Relaxed structures from a DFT study of the gas-phase ligand exchange ZrCl4 + Al(CH3)3 → Zr(CH3)Cl3 + Al(CH3)2Cl

They can include metastable forms and fragments. Learned potentials proposed many of the starting structures.

A free molecule (1 C, 3 Cl, 3 H and 1 Zr atoms, singlet), relaxed in ωB97X-D3(BJ):
8
pbc="F F F"
Zr -0.205 0.945 -0.245
C 0.24 -1.11 0.287
H -0.024 -1.789 -0.543
H 1.316 -1.226 0.507
H -0.335 -1.409 1.182
Cl -2.494 0.994 -0.659
Cl 0.42 2.211 1.605
Cl 1.08 1.384 -2.134

The products' complex (1 Al, 3 C, 4 Cl, 9 H and 1 Zr atoms, singlet), relaxed in ωB97X-D3(BJ):
18
pbc="F F F"
Zr -1.106 -0.869 1.796
Cl 1.284 -1.072 0.914
Cl -0.693 -2.866 2.94
Cl -0.719 1.471 0.789
Cl -2.549 0.158 3.315
Al 1.113 0.803 -0.405
C 0.487 0.214 -2.145
H -0.386 -0.454 -2.063
H 0.186 1.07 -2.773
H 1.271 -0.334 -2.694
C 2.593 1.983 0.012
H 2.45 2.979 -0.439
H 2.707 2.124 1.099
H 3.546 1.584 -0.374
C -2.383 -1.596 0.214
H -1.779 -2.206 -0.482
H -2.84 -0.759 -0.34
H -3.181 -2.232 0.633

The reactants' complex (1 Al, 3 C, 4 Cl, 9 H and 1 Zr atoms, singlet), relaxed in ωB97X-D3(BJ):
18
pbc="F F F"
Zr -1.575 -0.964 -0.878
Cl -0.8 -1.537 1.55
Cl -3.797 -0.713 -0.194
Cl -1.532 -3.214 -1.51
Cl -1.513 0.171 -2.924
Al 0.477 0.088 0.653
C -1.017 1.346 0.162
H -0.473 2.118 -0.409
H -2.031 1.34 -0.271
H -1.189 1.73 1.185
C 1.909 0.82 1.724
H 2.636 0.042 2.009
H 1.526 1.272 2.653
H 2.46 1.603 1.177
C 1.015 -0.898 -1.018
H 1.772 -1.544 -0.537
H 0.591 -1.554 -1.796
H 1.542 -0.105 -1.576

The products' complex (1 Al, 3 C, 4 Cl, 9 H and 1 Zr atoms, singlet), relaxed in ωB97X-D3(BJ):
18
pbc="F F F"
Zr -0.415 -1.139 1.937
Cl 1.182 -1.475 -0.035
Cl 0.158 1.288 1.298
Cl -0.046 -3.395 2.425
Cl -0.802 -0.336 4.094
Al 1.002 0.701 -0.746
C -0.467 0.762 -2.013
H -0.2 0.274 -2.966
H -0.752 1.802 -2.246
H -1.366 0.255 -1.624
C -2.378 -1.227 1.042
H -3.062 -1.805 1.687
H -2.787 -0.212 0.903
H -2.31 -1.73 0.061
C 2.783 1.443 -0.924
H 3.31 1.02 -1.796
H 2.749 2.537 -1.063
H 3.401 1.241 -0.033
